Relaxed surfaces of LaPtSn (P-62m)

Miller indices refer to the conventional cell with roughly a = 7.7 Å, c = 4.2 Å. A slab's termination, or an adsorbate's site, needn't be the most stable one. Unless it was free, the lattice is the bulk crystal's, which may come from another functional.

A (11-21) slab (12 La, 12 Pt and 12 Sn atoms), relaxed in r2SCAN with the first 18 atoms held:
36
Lattice="8.7639 0 0 -1.3583 8.658 0 0 0 25.5817" pbc="T T F"
Sn 3.546 4.145 10.657
Pt 5.39 6.301 10.669
La 1.398 1.634 11.155
Sn 6.92 0.384 11.384
Sn -0.693 6.895 11.384
La 6.788 3.69 11.845
La 2.594 7.278 11.845
Pt 4.382 1.708 12.088
Pt 1.008 4.594 12.088
Pt 0 0 13.506
Sn 5.561 6.502 13.494
La 3.414 3.991 13.992
Sn 2.681 0.594 14.221
Sn 0.172 2.74 14.221
La 5.968 0.976 14.682
La 0.04 6.047 14.682
Pt 6.398 4.064 14.925
Pt 3.024 6.95 14.925
Sn 1.513 1.768 7.77
Pt 3.235 3.782 8.127
Sn 6.02 4.571 8.411
Sn 3.583 6.655 8.411
La 6.817 7.969 8.396
La 4.796 1.335 8.928
La 0.575 4.945 8.928
Pt 7.785 2.221 9.314
Pt 0.988 8.035 9.314
Pt 2.108 2.464 16.219
Sn 0.185 0.216 16.502
La 5.396 6.308 16.806
Sn 4.644 2.997 17.253
Sn 2.241 5.052 17.253
Pt 6.316 0.714 17.425
La 7.979 3.288 17.424
Pt -0.274 6.35 17.425
La 2.012 8.392 17.424

A (10-10) slab (6 La, 6 Pt and 6 Sn atoms), relaxed in r2SCAN:
18
Lattice="4.2031 0 0 0 7.6902 0 0 0 27.819" pbc="T T F"
La 0 6.03 7.994
Pt 2.102 3.929 8.637
Sn 2.102 0.948 8.754
La 0 3.123 10.533
Pt 0 0.001 10.624
Sn 2.102 5.838 10.65
Sn 2.102 0.959 12.217
Pt 2.102 3.846 12.779
La 0 6.087 13.37
La 0 2.242 14.449
Pt 2.102 0.001 15.039
Sn 2.102 4.804 15.602
Sn 2.102 1.993 17.169
Pt 0 3.846 17.195
La 0 6.968 17.286
Sn 2.102 4.793 19.065
Pt 2.102 0.084 19.182
La 0 2.185 19.825

A (20-21) slab (12 La, 12 Pt and 12 Sn atoms), relaxed in r2SCAN with the first 15 atoms held:
36
Lattice="7.6902 0 0 3.8451 10.7247 0 0 0 25.2224" pbc="T T F"
Pt 3.845 6.32 11.3
La 5.438 9.011 11.288
Sn 6.737 0.622 11.724
La 4.504 3.294 11.735
Pt 7.69 3.294 11.735
Sn 6.737 5.967 11.746
Pt 3.845 0.269 12.17
La 9.283 8.303 12.182
Sn 1.906 4.942 13.04
La 1.593 1.581 13.898
Pt 3.845 9.615 13.91
Sn 6.737 3.917 14.334
La 4.504 6.589 14.345
Pt 7.69 6.589 14.345
Sn 6.737 9.261 14.356
Sn 5.518 9.089 7.801
La 5.486 5.817 8.76
Sn 6.845 2.674 8.976
Sn 2.896 8.009 8.974
La 4.517 0.042 9.07
Pt 4.026 3.048 9.055
Pt 3.827 10.607 9.316
La 9.297 5.025 9.592
Pt 7.61 7.763 9.595
Sn 1.856 1.656 10.299
La 5.409 0.876 14.841
Pt 3.864 3.546 14.897
Sn 9.508 8.272 15.823
Pt 7.831 2.278 16.352
La 9.32 4.912 16.519
Pt 7.447 10.035 16.742
La 4.512 9.853 16.936
Pt 3.997 6.802 17.028
Sn 6.815 7.186 17.124
Sn 2.863 1.865 17.185
La 5.519 4.008 17.316

A (11-20) slab (9 La, 9 Pt and 9 Sn atoms), relaxed in r2SCAN with the first 9 atoms held:
27
Lattice="4.2031 0 0 0 13.3199 0 0 0 26.1896" pbc="T T F"
Sn 2.102 1.651 11.665
Sn 2.102 11.669 11.665
Pt 0 0 12.618
Pt 2.102 4.44 12.618
Pt 2.102 8.88 12.618
La 0 6.66 13.277
La 0 2.76 14.211
La 0 10.56 14.211
Sn 2.102 0 14.524
Sn 2.102 5.114 7.847
Sn 2.102 8.206 7.847
Pt 0 6.66 8.923
Pt 2.102 2.299 9.004
Pt 2.102 11.021 9.004
La 0 0 9.289
La 0 3.885 10.294
La 0 9.435 10.294
Sn 2.102 6.66 10.689
Sn 2.102 5.027 15.501
Sn 2.102 8.292 15.501
Pt 0 6.66 16.342
Pt 2.102 2.253 16.593
Pt 2.102 11.067 16.593
La 0 0 17.087
La 0 3.978 17.962
La 0 9.342 17.962
Sn 2.102 6.66 18.332

A (21-31) slab (15 La, 15 Pt and 15 Sn atoms), relaxed in r2SCAN with the first 18 atoms held:
45
Lattice="8.7639 0 0 0.6575 11.3742 0 0 0 25.6979" pbc="T T F"
Pt 6.398 4.29 10.864
Sn 2.681 0.754 11.049
Sn 7.577 9.283 11.031
La 5.968 1.239 11.399
La 5.43 6.976 12.139
La 2.056 9.139 12.294
Pt 5.039 10.074 12.304
Pt 2.016 2.99 12.664
Sn 2.187 5.822 12.673
Pt 8.414 7.28 13.024
Sn 0.172 0.899 13.19
Sn 4.696 3.744 13.208
La 7.984 4.229 13.559
La 7.445 9.966 14.299
La 3.414 0.755 14.454
Pt 6.398 1.69 14.464
Pt 4.032 5.98 14.824
Sn 4.203 8.812 14.833
La 1.446 0.99 7.97
La 6.828 3.175 8.073
Pt 0.875 3.769 8.215
Sn 7.634 11.16 8.196
Pt 7.307 8.319 8.642
Sn 5.538 6.28 8.774
Sn 1.319 9.134 8.759
Pt 4.45 1.279 8.904
La 4.637 9.595 9.184
La 3.414 4.046 9.915
La 8.862 6.162 10.005
Pt 3.066 7.154 10.172
Sn 8.9 2.765 10.641
Pt 9.393 11.324 10.578
Pt 1.673 10.216 15.281
Sn 2.217 3.918 15.464
Sn 6.684 6.729 15.538
La 1.212 7.212 15.831
Pt 8.386 4.654 16.253
La 8.822 1.587 16.448
La 5.38 3.778 16.652
Pt 6.171 9.174 16.727
Pt 3.125 1.704 17.041
Sn 5.704 0.498 17.142
Sn 4.331 7.009 17.44
Sn 8.678 9.863 17.658
La 3.275 10.168 17.768
